Computed properties of AgGa4AlSe8 (P-42m)

AgGa4AlSe8 was derived from AgIn4AlSe8 (P-42m; itself a constructed crystal) by replacing In by Ga.

We optimised the atoms and lattice with plane-wave r2SCAN in VASP, keeping the symmetry. We then ran the hybrid HSE06 (VASP) on the result. For comparison we relaxed it with PBEsol (VASP) and the machine-learned potential MACE-MPA-0+D3(BJ).

Computing times, on virtual CPUs of a shared Intel Xeon server
Method | k-points | One run
r2SCAN (VASP) | 5×5×3 | not given
PBEsol (VASP) | 5×5×3 | not given
MS2 (VASP) | 5×5×3 | not given
TASK (GPAW) | 5×5×3 | 4.3 min on 2 CPUs
HSE03 (VASP) | 3×3×2 | not given
HSE06 (VASP) | 3×3×2 | not given
MACE-MPA-0+D3(BJ) | n/a | under 1 s on 1 CPU
One run is the wall time to compute the 14-atom cell from scratch, at fixed geometry with those k-points, plus any analysis of its bands, orbitals and charges, which differs between methods. Semilocal runs correct the energies, forces and stresses of HSE03 (VASP) and HSE06 (VASP) for a coarse k-mesh, and a single run's time leaves them out.

The HSE06 k-mesh is coarse, which can put its gap about 0.05 eV off.

The crystal is tetragonal, P-42m (No. 111), with a = 5.480 Å, c = 11.664 Å. Its sites are Al 1b (1/2, 1/2, 1/2); Se 4n (0.237, 0.237, 0.3902), 4n (0.268, 0.732, 0.1381); Ag 1a (0, 0, 0); Ga 4m (0, 1/2, 0.2572). Al has 4 Se at 2.41 Å; Ga has 4 Se at 2.39 to 2.48 Å; Ag has 4 Se at 2.63 Å.

Property | Method and value
Band gap (eV) | r2SCAN gives 0.91, HSE06 gives 1.49, PBEsol gives 0.47
Formation energy (eV/atom) | r2SCAN gives −0.701, PBEsol gives −0.556, MACE-MPA-0+D3(BJ) gives −0.594
Volume per atom (Å³) | r2SCAN gives 25.01, PBEsol gives 24.18, MACE-MPA-0+D3(BJ) gives 24.23
Bulk modulus (GPa) | r2SCAN gives 40, PBEsol gives 39, MACE-MPA-0+D3(BJ) gives 41
Harmonic-mean electron mass (m_e) | r2SCAN gives 0.174, HSE06 gives 0.177, PBEsol gives 0.125
Harmonic-mean hole mass (m_e) | r2SCAN gives 0.88, HSE06 gives 0.84, PBEsol gives 0.78
Shear modulus (GPa) | r2SCAN gives 20, PBEsol gives 20, MACE-MPA-0+D3(BJ) gives 19

In r2SCAN the gap is indirect; the valence edge is mainly Se p; the conduction edge is mainly Ga s, Se s and Se p.

At 0 K, PBEsol finds no imaginary vibration at the zone centre.